Relaxed structures from a DFT study of Hf(NMe2)4 adsorbed on Ru(0001), with a full layer of H in fcc hollows

They can include metastable forms and reference structures, such as a clean host or a free molecule. Learned potentials proposed many of the starting structures, and made any amorphous part.

A slab (C8H40HfN4Ru64), relaxed in r2SCAN+rVV10 with the first 32 atoms held:
117
Lattice="10.788 0 0 -5.394 9.3427 0 0 0 31" pbc="T T F"
Ru 0 1.557 5
Ru 2.697 1.557 5
Ru 5.394 1.557 5
Ru 8.091 1.557 5
Ru -1.349 3.893 5
Ru 1.349 3.893 5
Ru 4.045 3.893 5
Ru 6.743 3.893 5
Ru -2.697 6.229 5
Ru 0 6.229 5
Ru 2.697 6.229 5
Ru 5.394 6.229 5
Ru -4.045 8.564 5
Ru -1.349 8.564 5
Ru 1.349 8.564 5
Ru 4.045 8.564 5
Ru 1.349 0.779 7.126
Ru 4.045 0.779 7.126
Ru 6.743 0.779 7.126
Ru 9.44 0.779 7.126
Ru 0 3.114 7.126
Ru 2.697 3.114 7.126
Ru 5.394 3.114 7.126
Ru 8.091 3.114 7.126
Ru -1.349 5.45 7.126
Ru 1.349 5.45 7.126
Ru 4.045 5.45 7.126
Ru 6.743 5.45 7.126
Ru -2.697 7.786 7.126
Ru 0 7.786 7.126
Ru 2.697 7.786 7.126
Ru 5.394 7.786 7.126
Ru 0.011 1.549 9.219
Ru 5.396 1.55 9.231
Ru 2.701 1.55 9.23
Ru 8.095 1.555 9.232
Ru -1.344 3.893 9.221
Ru 1.354 3.888 9.225
Ru 4.048 3.891 9.242
Ru 6.748 3.895 9.226
Ru 0.006 6.226 9.231
Ru 2.705 6.229 9.228
Ru 5.401 6.23 9.232
Ru -4.04 8.561 9.242
Ru -1.349 8.559 9.25
Ru 1.351 8.561 9.226
Ru 4.058 8.561 9.219
Ru -2.692 6.234 9.252
Ru 4.065 0.79 11.335
Ru 6.748 0.782 11.328
Ru 9.461 0.762 11.295
Ru 0.013 3.105 11.32
Ru 2.709 3.118 11.327
Ru 5.404 3.109 11.334
Ru 8.086 3.114 11.324
Ru -1.327 5.438 11.328
Ru 1.361 5.443 11.336
Ru 4.049 5.441 11.331
Ru 6.745 5.432 11.33
Ru 0.02 7.774 11.328
Ru 2.72 7.785 11.33
Ru 1.337 0.755 11.381
Ru -2.689 7.782 11.41
Ru 5.404 7.811 11.371
H -1.349 2.356 12.308
H -1.287 6.954 12.326
H 2.707 9.337 12.336
H 2.653 0.165 12.421
H 1.284 2.259 12.372
H 4.069 2.336 12.375
H 6.77 2.325 12.381
H 5.404 4.646 12.363
H -2.682 4.665 12.352
H 0.026 4.65 12.371
H 2.703 4.673 12.379
H 1.386 6.997 12.368
H 6.608 6.982 12.396
H 4.071 7.069 12.38
H 0.012 9.341 12.35
H 9.601 1.054 13.577
H 5.16 5.91 14.097
H -0.428 7.74 14.129
H 2.075 2.707 14.17
Hf -4.323 8.891 14.21
H -1.675 5.776 14.328
H 7.349 5.794 14.308
N -2.538 7.707 14.293
H -1.185 9.32 14.407
N 9.779 0.917 14.581
H -0.129 2.829 14.563
C -2.563 6.312 14.693
C -1.245 8.26 14.651
H 3.085 8.606 14.717
H 7.668 0.847 14.801
C 8.558 0.28 15.1
C -0.866 2.27 15.137
C 2.408 2.334 15.137
H 8.971 2.816 15.103
C 4.947 6.222 15.117
H 3.507 2.413 15.155
H 3.855 6.164 15.254
N 1.984 0.969 15.362
N 5.432 7.559 15.377
H -1.063 8.133 15.728
H 5.399 5.485 15.801
H -2.572 6.233 15.792
H 2.021 3.012 15.913
H 8.602 0.25 16.188
H -0.525 2.201 16.172
C 2.433 0.538 16.675
H 3.503 0.749 16.813
C 5.193 7.895 16.769
H -3.102 8.806 16.819
H 4.149 7.691 17.047
H 5.385 8.951 16.97
H 5.827 7.301 17.447
H 1.892 1.058 17.481

A slab (C8H40HfN4Ru64), relaxed in r2SCAN+rVV10 with the first 32 atoms held:
117
Lattice="10.788 0 0 -5.394 9.3427 0 0 0 31" pbc="T T F"
Ru 0 1.557 5
Ru 2.697 1.557 5
Ru 5.394 1.557 5
Ru 8.091 1.557 5
Ru -1.349 3.893 5
Ru 1.349 3.893 5
Ru 4.045 3.893 5
Ru 6.743 3.893 5
Ru -2.697 6.229 5
Ru 0 6.229 5
Ru 2.697 6.229 5
Ru 5.394 6.229 5
Ru -4.045 8.564 5
Ru -1.349 8.564 5
Ru 1.349 8.564 5
Ru 4.045 8.564 5
Ru 1.349 0.779 7.126
Ru 4.045 0.779 7.126
Ru 6.743 0.779 7.126
Ru 9.44 0.779 7.126
Ru 0 3.114 7.126
Ru 2.697 3.114 7.126
Ru 5.394 3.114 7.126
Ru 8.091 3.114 7.126
Ru -1.349 5.45 7.126
Ru 1.349 5.45 7.126
Ru 4.045 5.45 7.126
Ru 6.743 5.45 7.126
Ru -2.697 7.786 7.126
Ru 0 7.786 7.126
Ru 2.697 7.786 7.126
Ru 5.394 7.786 7.126
Ru 0.004 1.554 9.243
Ru 2.698 1.554 9.239
Ru 5.399 1.556 9.223
Ru 8.101 1.554 9.236
Ru -1.341 3.887 9.235
Ru 1.351 3.886 9.236
Ru 4.05 3.89 9.227
Ru 6.748 3.889 9.228
Ru -2.694 6.226 9.225
Ru 0.006 6.225 9.229
Ru 2.703 6.225 9.225
Ru 5.399 6.227 9.225
Ru -4.043 8.567 9.239
Ru -1.344 8.562 9.23
Ru 1.354 8.562 9.229
Ru 4.051 8.565 9.239
Ru 4.058 0.773 11.327
Ru 6.746 0.774 11.332
Ru 2.706 3.114 11.337
Ru 5.402 3.112 11.33
Ru 8.095 3.11 11.337
Ru -1.343 5.449 11.326
Ru 1.357 5.449 11.334
Ru 4.053 5.444 11.331
Ru 6.748 5.446 11.33
Ru -2.687 7.781 11.332
Ru 0.006 7.781 11.334
Ru 2.699 7.779 11.329
Ru 5.402 7.778 11.338
Ru 1.356 0.774 11.366
Ru 9.447 0.774 11.367
Ru 0.008 3.11 11.36
H 0.017 4.678 12.349
H -2.667 9.325 12.348
H 2.681 9.335 12.348
H 4.058 2.34 12.354
H 6.752 2.338 12.369
H 1.379 2.365 12.383
H 9.424 2.354 12.387
H 2.716 4.665 12.369
H 5.405 4.665 12.372
H 8.085 4.663 12.354
H -1.334 7.015 12.367
H 1.342 6.996 12.369
H 4.063 6.994 12.354
H 6.747 6.997 12.367
H 0.017 9.328 12.37
H 5.399 9.293 12.383
H 2.605 8.044 14.243
H 3.847 0.653 14.333
H 1.341 4.986 14.338
H -1.095 5.406 14.252
H -2.948 8.082 14.283
H 7.085 0.995 14.367
H 3.172 2.26 14.552
H -2.213 4.104 14.638
H 4.305 7.766 14.592
N 9.076 0.423 14.804
N 1.785 0.688 14.768
C 3.116 1.233 14.916
N -0.18 3.63 14.921
C -1.276 4.569 14.943
H -4.58 8.161 14.928
C 3.436 8.349 14.898
C -3.584 8.602 15.017
C 7.871 1.165 15.119
Hf -0.046 1.602 15.08
H 8.059 2.244 15.136
C 1.076 4.311 15.167
H 1.901 3.6 15.283
H -1.409 5.002 15.948
H 3.159 8.057 15.924
H 3.445 1.213 15.968
H -3.192 8.369 16.019
H 7.47 0.883 16.105
H 1.033 4.913 16.087
N -0.084 1.581 17.121
H 5.324 8.816 17.096
H -0.176 3.631 17.545
C -0.088 0.305 17.804
C -0.141 2.673 18.063
H 9.801 0.184 18.428
H 0.784 0.192 18.467
H -1.034 2.603 18.704
H 0.731 2.679 18.735

A slab (C8H40HfN4Ru64), relaxed in r2SCAN+rVV10 with the first 32 atoms held:
117
Lattice="10.788 0 0 -5.394 9.3427 0 0 0 31" pbc="T T F"
Ru 0 1.557 5
Ru 2.697 1.557 5
Ru 5.394 1.557 5
Ru 8.091 1.557 5
Ru -1.349 3.893 5
Ru 1.349 3.893 5
Ru 4.045 3.893 5
Ru 6.743 3.893 5
Ru -2.697 6.229 5
Ru 0 6.229 5
Ru 2.697 6.229 5
Ru 5.394 6.229 5
Ru -4.045 8.564 5
Ru -1.349 8.564 5
Ru 1.349 8.564 5
Ru 4.045 8.564 5
Ru 1.349 0.779 7.126
Ru 4.045 0.779 7.126
Ru 6.743 0.779 7.126
Ru 9.44 0.779 7.126
Ru 0 3.114 7.126
Ru 2.697 3.114 7.126
Ru 5.394 3.114 7.126
Ru 8.091 3.114 7.126
Ru -1.349 5.45 7.126
Ru 1.349 5.45 7.126
Ru 4.045 5.45 7.126
Ru 6.743 5.45 7.126
Ru -2.697 7.786 7.126
Ru 0 7.786 7.126
Ru 2.697 7.786 7.126
Ru 5.394 7.786 7.126
Ru 0.005 1.554 9.232
Ru 2.701 1.55 9.241
Ru 5.4 1.553 9.232
Ru 8.093 1.555 9.228
Ru -1.348 3.894 9.232
Ru 1.354 3.89 9.224
Ru 4.051 3.889 9.249
Ru 6.748 3.888 9.233
Ru -2.692 6.224 9.23
Ru 0.003 6.229 9.243
Ru 2.704 6.225 9.229
Ru 5.403 6.23 9.24
Ru -4.038 8.56 9.227
Ru -1.339 8.564 9.229
Ru 1.349 8.564 9.229
Ru 4.049 8.559 9.224
Ru 1.336 0.76 11.315
Ru 4.046 0.769 11.332
Ru 9.474 0.762 11.29
Ru 0.019 3.094 11.329
Ru 2.704 3.113 11.34
Ru 5.391 3.116 11.338
Ru 1.36 5.442 11.338
Ru 4.052 5.443 11.338
Ru 6.755 5.447 11.337
Ru -1.342 5.455 11.339
Ru -2.702 7.789 11.342
Ru -0.001 7.775 11.335
Ru 2.722 7.778 11.328
Ru 5.404 7.807 11.311
Ru 6.76 0.775 11.409
Ru 8.106 3.117 11.356
H 4.011 2.32 12.34
H 5.405 4.704 12.338
H 5.44 0.053 12.393
H -1.336 2.34 12.363
H 1.336 2.315 12.376
H 6.807 2.297 12.384
H 8.097 4.639 12.392
H 0.022 4.672 12.356
H 2.706 4.664 12.384
H -4.042 7.023 12.375
H -1.34 7.003 12.382
H 1.367 6.985 12.359
H 4.064 7.025 12.358
H -2.708 9.329 12.376
H 2.614 9.32 12.41
H 9.839 0.251 13.595
H -0.982 3.565 14.18
H 0.266 8.302 14.197
H 4.477 4.563 14.346
Hf 7.235 1.643 14.434
H 3.1 7.819 14.435
H 3.345 2.545 14.5
N 9.494 0.334 14.561
H 4.202 1.006 14.585
N 5.448 2.713 14.658
H 6.214 4.673 14.676
H 0.16 1.835 14.807
C 5.302 4.128 14.929
H 4.808 7.7 14.91
C 4.203 2.031 14.96
H -1.728 4.941 14.987
C 3.89 8.292 15.019
C -1.424 3.89 15.121
C -0.188 0.941 15.319
C 0.436 8.334 15.275
H 0.654 0.245 15.411
N 8.228 3.068 15.488
H 0.945 7.397 15.553
N 6.615 0.145 15.658
H -0.549 8.331 15.768
H -0.643 3.868 15.895
H 4.023 1.999 16.047
H 5.069 4.307 15.99
H 3.592 8.302 16.066
H -0.537 1.217 16.316
C 7.714 3.496 16.777
H 7.532 4.58 16.79
H 6.772 3 17.017
C 6.801 0.175 17.094
H 7.517 0.943 17.39
H 1.792 8.553 17.458
H 5.856 0.363 17.628
H 8.432 3.277 17.583

The free adsorbate (C8H24HfN4), relaxed in r2SCAN+rVV10:
37
C8H24HfN4
Hf -0.004 -0.012 0.003
C 2.761 -0.727 -1.369
N 1.32 -0.816 -1.313
C 0.775 -1.556 -2.434
H 3.229 -1.723 -1.35
H 3.103 -0.229 -2.289
H 3.141 -0.158 -0.519
H 1.041 -1.098 -3.398
H -0.319 -1.592 -2.381
H 1.138 -2.595 -2.454
C 0.988 2.756 1.105
N 0.987 1.313 1.19
C 1.757 0.838 2.322
H 2.007 3.155 0.985
H 0.394 3.092 0.253
H 0.565 3.218 2.01
H 1.725 -0.254 2.383
H 1.372 1.234 3.275
H 2.814 1.136 2.25
C -2.912 0.889 -0.843
N -1.479 0.951 -1.02
C -1.107 1.797 -2.135
H -3.168 0.238 -0.004
H -3.417 0.494 -1.738
H -3.341 1.882 -0.643
H -0.02 1.806 -2.27
H -1.551 1.449 -3.08
H -1.431 2.838 -1.987
C -0.681 -2.932 1.062
N -0.795 -1.495 1.146
C -1.574 -1.071 2.292
H -0.082 -3.217 0.195
H -0.199 -3.355 1.957
H -1.666 -3.413 0.969
H -1.623 0.024 2.346
H -2.609 -1.443 2.246
H -1.138 -1.424 3.239

A slab (C8H40HfN4Ru64), relaxed in rev-vdW-DF2 with the first 32 atoms held:
117
Lattice="10.8452 0 0 -5.4226 9.3922 0 0 0 31.1643" pbc="T T F"
Ru 0 1.565 5.027
Ru 2.711 1.565 5.027
Ru 5.423 1.565 5.027
Ru 8.134 1.565 5.027
Ru -1.356 3.914 5.027
Ru 1.356 3.914 5.027
Ru 4.066 3.914 5.027
Ru 6.779 3.914 5.027
Ru -2.711 6.262 5.027
Ru 0 6.262 5.027
Ru 2.711 6.262 5.027
Ru 5.423 6.262 5.027
Ru -4.066 8.609 5.027
Ru -1.356 8.609 5.027
Ru 1.356 8.609 5.027
Ru 4.066 8.609 5.027
Ru 1.356 0.783 7.164
Ru 4.066 0.783 7.164
Ru 6.779 0.783 7.164
Ru 9.49 0.783 7.164
Ru 0 3.131 7.164
Ru 2.711 3.131 7.164
Ru 5.423 3.131 7.164
Ru 8.134 3.131 7.164
Ru -1.356 5.479 7.164
Ru 1.356 5.479 7.164
Ru 4.066 5.479 7.164
Ru 6.779 5.479 7.164
Ru -2.711 7.827 7.164
Ru 0 7.827 7.164
Ru 2.711 7.827 7.164
Ru 5.423 7.827 7.164
Ru 0.011 1.558 9.27
Ru 2.714 1.559 9.281
Ru 5.424 1.558 9.279
Ru 8.138 1.563 9.28
Ru -1.352 3.913 9.271
Ru 1.36 3.909 9.275
Ru 4.069 3.912 9.288
Ru 6.784 3.915 9.277
Ru -2.707 6.266 9.296
Ru 0.006 6.259 9.28
Ru 2.718 6.261 9.277
Ru 5.429 6.263 9.282
Ru -4.063 8.607 9.288
Ru -1.356 8.605 9.295
Ru 1.359 8.607 9.274
Ru 4.078 8.605 9.27
Ru 1.34 0.754 11.437
Ru 4.083 0.792 11.395
Ru 6.781 0.787 11.388
Ru 9.51 0.769 11.355
Ru 0.009 3.12 11.381
Ru 2.723 3.135 11.388
Ru 5.43 3.125 11.393
Ru 8.13 3.13 11.386
Ru -1.339 5.469 11.387
Ru 1.366 5.473 11.396
Ru 4.068 5.47 11.389
Ru 6.782 5.461 11.389
Ru -2.709 7.825 11.448
Ru 0.017 7.817 11.388
Ru 2.731 7.824 11.388
Ru 5.436 7.855 11.433
H 1.308 2.288 12.426
H 4.083 2.347 12.448
H -1.351 2.359 12.39
H -2.7 4.692 12.427
H 0.021 4.677 12.439
H 2.715 4.697 12.448
H 5.432 4.674 12.429
H -1.312 7.006 12.398
H 1.387 7.036 12.437
H 4.092 7.102 12.447
H 0.01 9.391 12.421
H 2.719 9.386 12.4
H 2.673 0.123 12.489
H 6.8 2.337 12.45
H 6.672 7.027 12.47
H 9.64 0.93 13.65
H 5.205 5.915 14.154
H -0.399 7.813 14.2
H 1.915 2.656 14.273
Hf -4.305 8.853 14.343
H -1.597 5.803 14.411
H 7.474 5.788 14.507
N -2.499 7.724 14.508
H -1.178 9.377 14.564
N 9.811 0.785 14.666
H -0.263 2.755 14.695
H 3.141 8.463 14.703
C -1.198 8.304 14.793
H 7.697 0.625 14.931
C -2.475 6.312 14.857
C 8.622 0.065 15.165
C 2.296 2.32 15.245
H 3.396 2.477 15.237
H 8.887 2.629 15.238
C 5.021 6.178 15.202
C -0.969 2.133 15.258
H 3.924 6.113 15.37
N 1.975 0.927 15.499
N 5.519 7.503 15.515
H 5.493 5.401 15.839
H -0.934 8.158 15.86
H 1.877 2.987 16.027
H -2.404 6.188 15.959
H -0.623 2.059 16.3
H 3.273 9.343 16.254
C 2.484 0.545 16.809
H 3.55 0.827 16.918
C 5.335 7.776 16.932
H -3.012 8.852 16.975
H 4.293 7.558 17.242
H 5.537 8.828 17.177
H 1.928 1.052 17.624
H 5.995 7.143 17.563

A slab (C8H40HfN4Ru64), relaxed in vdW-DF2 with the first 32 atoms held:
117
Lattice="11.1785 0 0 -5.5893 9.6809 0 0 0 32.1222" pbc="T T F"
Ru 0 1.613 5.181
Ru 2.795 1.613 5.181
Ru 5.589 1.613 5.181
Ru 8.384 1.613 5.181
Ru -1.398 4.034 5.181
Ru 1.398 4.034 5.181
Ru 4.191 4.034 5.181
Ru 6.987 4.034 5.181
Ru -2.795 6.455 5.181
Ru 0 6.455 5.181
Ru 2.795 6.455 5.181
Ru 5.589 6.455 5.181
Ru -4.191 8.874 5.181
Ru -1.398 8.874 5.181
Ru 1.398 8.874 5.181
Ru 4.191 8.874 5.181
Ru 1.398 0.807 7.384
Ru 4.191 0.807 7.384
Ru 6.987 0.807 7.384
Ru 9.782 0.807 7.384
Ru 0 3.227 7.384
Ru 2.795 3.227 7.384
Ru 5.589 3.227 7.384
Ru 8.384 3.227 7.384
Ru -1.398 5.647 7.384
Ru 1.398 5.647 7.384
Ru 4.191 5.647 7.384
Ru 6.987 5.647 7.384
Ru -2.795 8.068 7.384
Ru 0 8.068 7.384
Ru 2.795 8.068 7.384
Ru 5.589 8.068 7.384
Ru 0.012 1.603 9.561
Ru 2.796 1.605 9.565
Ru 5.591 1.604 9.582
Ru 8.39 1.608 9.574
Ru -1.393 4.033 9.558
Ru 1.404 4.027 9.555
Ru 4.197 4.033 9.567
Ru 6.993 4.032 9.554
Ru 0.007 6.449 9.567
Ru 2.8 6.45 9.567
Ru -2.789 6.455 9.587
Ru 5.595 6.451 9.576
Ru -4.187 8.883 9.567
Ru -1.395 8.872 9.561
Ru 1.402 8.872 9.56
Ru 4.201 8.871 9.556
Ru 4.215 0.802 11.741
Ru 9.815 0.772 11.715
Ru 0.008 3.223 11.724
Ru 2.807 3.241 11.728
Ru 5.604 3.232 11.744
Ru 8.373 3.233 11.736
Ru -1.384 5.633 11.748
Ru 1.406 5.637 11.75
Ru -2.801 8.07 11.749
Ru 0.007 8.065 11.733
Ru 2.814 8.076 11.739
Ru 5.594 8.101 11.732
Ru 6.996 0.8 11.752
Ru 4.2 5.629 11.752
Ru 6.99 5.625 11.751
Ru 1.384 0.759 11.851
H 4.217 2.41 12.739
H 9.78 2.41 12.701
H -1.387 7.235 12.728
H 6.953 7.236 12.746
H 4.196 7.255 12.737
H 1.384 2.366 12.762
H 7.002 2.409 12.779
H -2.776 4.844 12.782
H 0.014 4.826 12.78
H 2.797 4.846 12.785
H 5.59 4.843 12.795
H 1.414 7.251 12.755
H 0.001 9.679 12.773
H 2.819 9.671 12.772
H 2.667 0.111 12.928
H -0.177 2.583 14.316
H 4.555 8.43 14.616
H 2.986 3.035 14.727
H -0.548 7.715 14.775
H 9.367 1.004 14.963
H -2.361 6.167 14.959
Hf 1.682 0.2 15.053
H -0.761 9.419 15.2
N -0.099 2.229 15.272
N -2.544 8.264 15.295
H 7.195 6.701 15.415
C -1.084 8.406 15.439
H 4.55 2.656 15.45
H 8.995 2.603 15.632
C -2.922 6.87 15.591
C 9.708 1.77 15.656
C 3.471 2.728 15.654
H 1.13 3.917 15.67
H 4.8 7.095 15.747
C 4.698 8.19 15.67
N 2.94 1.439 16.137
C 0.29 3.397 16.123
H -0.541 4.105 16.223
H 3.779 8.475 16.204
N 5.877 8.879 16.214
H 3.324 3.527 16.395
H -0.772 8.17 16.469
H -2.695 6.618 16.64
H 9.742 1.351 16.662
H 0.579 3.044 17.114
C 3.559 1.1 17.428
H 4.656 1.143 17.367
C 6.034 8.581 17.643
H 3.283 0.094 17.743
H 6.136 7.5 17.823
H -4.266 9.077 18.056
H 3.246 1.806 18.212
H 5.158 8.925 18.215
